Relaxed point defects in Gd2Pd2O7 (Fd-3m)

Each is one defect in a periodic cell, named by the atoms that it adds and removes. Nearby atoms may have rearranged, and its site needn't be the most stable one. Unless it was free, the lattice is the bulk crystal's, which may come from another functional.

One O vacancy (Gd16O55Pd16), relaxed in r2SCAN:
87
Lattice="0 10.2327 0 10.2327 0 0 0 0 -10.2327" pbc="T T T"
Gd 7.67 2.572 -10.225
Gd 10.217 5.117 -10.212
Pd 7.693 7.664 -10.207
Gd 5.124 10.228 -10.225
O 3.819 3.839 -9.353
O 8.954 8.983 -9.364
O 3.458 1.274 -8.96
O 9.36 1.273 -8.966
O 1.28 3.434 -8.954
O 6.364 4.205 -8.984
O 1.299 6.402 -8.974
O 1.313 9.37 -8.988
O 6.406 1.27 -8.944
O 4.262 6.377 -8.934
O 6.414 8.549 -8.935
O 8.63 6.442 -8.845
O 3.85 8.926 -8.551
O 8.964 3.829 -8.549
Gd 0.09 7.807 -7.766
Pd 2.583 0.005 -7.678
Gd 7.681 -0.001 -7.669
Pd 0.009 2.545 -7.684
Gd 5.125 2.572 -7.68
Gd 2.536 5.118 -7.659
Pd 5.143 7.664 -7.656
Pd 7.728 5.118 -7.623
O 1.292 1.273 -6.802
O 6.506 6.443 -6.719
O 3.837 0.885 -6.396
O 8.954 1.66 -6.396
O 0.875 3.829 -6.405
O 3.838 3.841 -6.396
O 6.8 3.829 -6.385
O 3.837 6.781 -6.395
O 8.954 8.885 -6.395
O 1.689 8.983 -6.396
O 5.985 8.983 -6.396
O 1.169 6.442 -6.073
O 6.383 1.272 -5.989
Pd 10.18 5.118 -5.169
Pd 5.091 0.005 -5.113
Gd 10.227 -0.001 -5.123
Pd 7.665 2.544 -5.108
Gd 2.55 2.572 -5.112
Gd 5.139 5.117 -5.133
Pd 2.532 7.664 -5.135
Gd 7.583 7.809 -5.025
O 8.943 3.829 -4.243
O 3.824 8.926 -4.24
O 3.413 6.376 -3.857
O 9.277 6.442 -3.947
O 1.26 8.549 -3.856
O 1.269 1.27 -3.847
O 4.216 1.274 -3.831
O 8.547 1.272 -3.825
O 6.395 3.433 -3.837
O 1.309 4.205 -3.805
O 6.376 6.402 -3.818
O 6.36 9.369 -3.802
O 3.856 3.839 -3.438
O 8.953 8.983 -3.427
Gd 0.005 2.571 -2.567
Pd 5.115 2.554 -2.557
Pd 2.559 5.102 -2.558
Gd 7.69 5.118 -2.58
Pd 10.214 7.664 -2.585
Gd 2.551 10.228 -2.566
Pd 7.671 0.005 -2.533
Gd 5.087 7.64 -2.529
O 6.39 1.274 -1.658
O 1.26 6.377 -1.704
O 8.953 0.885 -1.279
O 3.837 1.677 -1.279
O 1.678 3.839 -1.261
O 5.996 3.84 -1.298
O 8.954 3.84 -1.28
O 3.837 6.011 -1.279
O 8.953 6.781 -1.279
O 0.876 8.926 -1.292
O 6.798 8.926 -1.267
O 3.837 8.966 -1.279
O 1.285 1.274 -0.9
O 6.415 6.377 -0.855
Pd 0.004 0.005 -0.025
Pd 2.559 2.554 -0.001
Pd 5.116 5.102 0
Gd 2.587 7.641 -0.029
